Relaxed crystal structures

Ca3GeI2 (C2/m), relaxed in r2SCAN+rVV10:
{"group": "C2/m", "cell": {"a": 7.789, "b": 13.464, "c": 7.931, "beta": 109.18}, "sites": [["Ge", "4g", 0, 0.1675, 0], ["I", "2b", 0, 0.5, 0], ["I", "2c", 0, 0, 0.5], ["I", "4h", 0, 0.6547, 0.5], ["Ca", "4i", 0.1969, 0, 0.201], ["Ca", "8j", 0.2554, 0.3138, 0.2048]]}

Sr3GeI2 (C2/m), relaxed in r2SCAN+rVV10:
{"group": "C2/m", "cell": {"a": 8.193, "b": 14.159, "c": 8.291, "beta": 109.18}, "sites": [["Ge", "4g", 0, 0.1677, 0], ["I", "2b", 0, 0.5, 0], ["I", "2c", 0, 0, 0.5], ["I", "4h", 0, 0.6529, 0.5], ["Sr", "4i", 0.2021, 0, 0.2058], ["Sr", "8j", 0.2552, 0.3156, 0.2107]]}

SrCa2GeI2 (C2/m), relaxed in r2SCAN+rVV10:
{"group": "C2/m", "cell": {"a": 7.925, "b": 13.727, "c": 8.172, "beta": 109.83}, "sites": [["Ge", "4g", 0, 0.1713, 0], ["I", "2b", 0, 0.5, 0], ["I", "2c", 0, 0, 0.5], ["I", "4h", 0, 0.6626, 0.5], ["Sr", "4i", 0.2089, 0, 0.213], ["Ca", "8j", 0.2582, 0.3134, 0.1982]]}

Ca4GeI4 (C2/m), relaxed in r2SCAN+rVV10:
{"group": "C2/m", "cell": {"a": 14.936, "b": 4.446, "c": 10.883, "beta": 120.13}, "sites": [["Ge", "2a", 0, 0, 0], ["Ca", "4i", 0.5817, 0, 0.9134], ["Ca", "4i", 0.18, 0, 0.2744], ["I", "4i", 0.8084, 0, 0.2051], ["I", "4i", 0.6081, 0, 0.4167]]}

Ba3GeI2 (C2/m), relaxed in r2SCAN+rVV10:
{"group": "C2/m", "cell": {"a": 8.577, "b": 14.826, "c": 8.677, "beta": 109.09}, "sites": [["Ge", "4g", 0, 0.1682, 0], ["I", "2b", 0, 0.5, 0], ["I", "2c", 0, 0, 0.5], ["I", "4h", 0, 0.6538, 0.5], ["Ba", "4i", 0.2082, 0, 0.212], ["Ba", "8j", 0.2551, 0.3179, 0.2182]]}

BaSr2GeI2 (C2/m), relaxed in r2SCAN+rVV10:
{"group": "C2/m", "cell": {"a": 8.307, "b": 14.428, "c": 8.553, "beta": 109.54}, "sites": [["Ge", "4g", 0, 0.1697, 0], ["I", "2b", 0, 0.5, 0], ["I", "2c", 0, 0, 0.5], ["I", "4h", 0, 0.6655, 0.5], ["Ba", "4i", 0.2127, 0, 0.2166], ["Sr", "8j", 0.256, 0.3157, 0.2048]]}

Sr2CaGeI2 (C2/m), relaxed in r2SCAN+rVV10:
{"group": "C2/m", "cell": {"a": 8.087, "b": 13.897, "c": 8.13, "beta": 109.04}, "sites": [["Ge", "4g", 0, 0.1638, 0], ["I", "2b", 0, 0.5, 0], ["I", "2c", 0, 0, 0.5], ["I", "4h", 0, 0.6474, 0.5], ["Ca", "4i", 0.1902, 0, 0.1938], ["Sr", "8j", 0.2546, 0.3158, 0.2154]]}

SrCa2GeI2 (C2), relaxed in r2SCAN+rVV10:
{"group": "C2", "cell": {"a": 7.949, "b": 13.673, "c": 8.054, "beta": 109.41}, "sites": [["Ge", "2a", 0, 0.163, 0], ["Ge", "2a", 0, 0.8316, 0], ["I", "2a", 0, 0.5032, 0], ["I", "2b", 0, 0.0069, 0.5], ["I", "2b", 0, 0.6427, 0.5], ["I", "2b", 0, 0.3415, 0.5], ["Ca", "4c", 0.1942, 0.9976, 0.198], ["Sr", "4c", 0.2568, 0.3154, 0.2224], ["Ca", "4c", 0.2553, 0.6857, 0.1962]]}

SrCa2GeI2 (Fddd), relaxed in r2SCAN+rVV10:
{"group": "Fddd", "origin": 2, "cell": {"a": 9.27, "b": 13.133, "c": 27.256}, "sites": [["Ge", "16g", 0.125, 0.125, 0.7115], ["I", "16g", 0.125, 0.125, 0.0446], ["I", "16g", 0.125, 0.125, 0.8826], ["Sr", "16e", 0.8356, 0.125, 0.125], ["Ca", "32h", 0.6462, 0.3464, 0.0323]]}

SrCa2GeI2 (F222), relaxed in r2SCAN+rVV10:
{"group": "F222", "cell": {"a": 9.284, "b": 13.022, "c": 27.237}, "sites": [["Ge", "8g", 0, 0, 0.5841], ["Ge", "8h", 0.25, 0.25, 0.168], ["I", "8g", 0, 0, 0.923], ["I", "8h", 0.25, 0.25, 0.8233], ["I", "8g", 0, 0, 0.7571], ["I", "8h", 0.25, 0.25, 0.9955], ["Ca", "8e", 0.6943, 0, 0], ["Ca", "8j", 0.0516, 0.25, 0.25], ["Sr", "16k", 0.513, 0.2337, 0.9077], ["Ca", "16k", 0.2244, 0.528, 0.8419]]}

SrCa2GeI2 (C2/m), relaxed in r2SCAN+rVV10:
{"group": "C2/m", "cell": {"a": 20.118, "b": 4.539, "c": 9.519, "beta": 104.4}, "sites": [["I", "2a", 0, 0, 0], ["I", "2c", 0, 0, 0.5], ["I", "4i", 0.342, 0, 0.6525], ["Ge", "4i", 0.3314, 0, 0.1701], ["Sr", "4i", 0.4804, 0, 0.2405], ["Ca", "4i", 0.818, 0, 0.9611], ["Ca", "4i", 0.8231, 0, 0.3565]]}
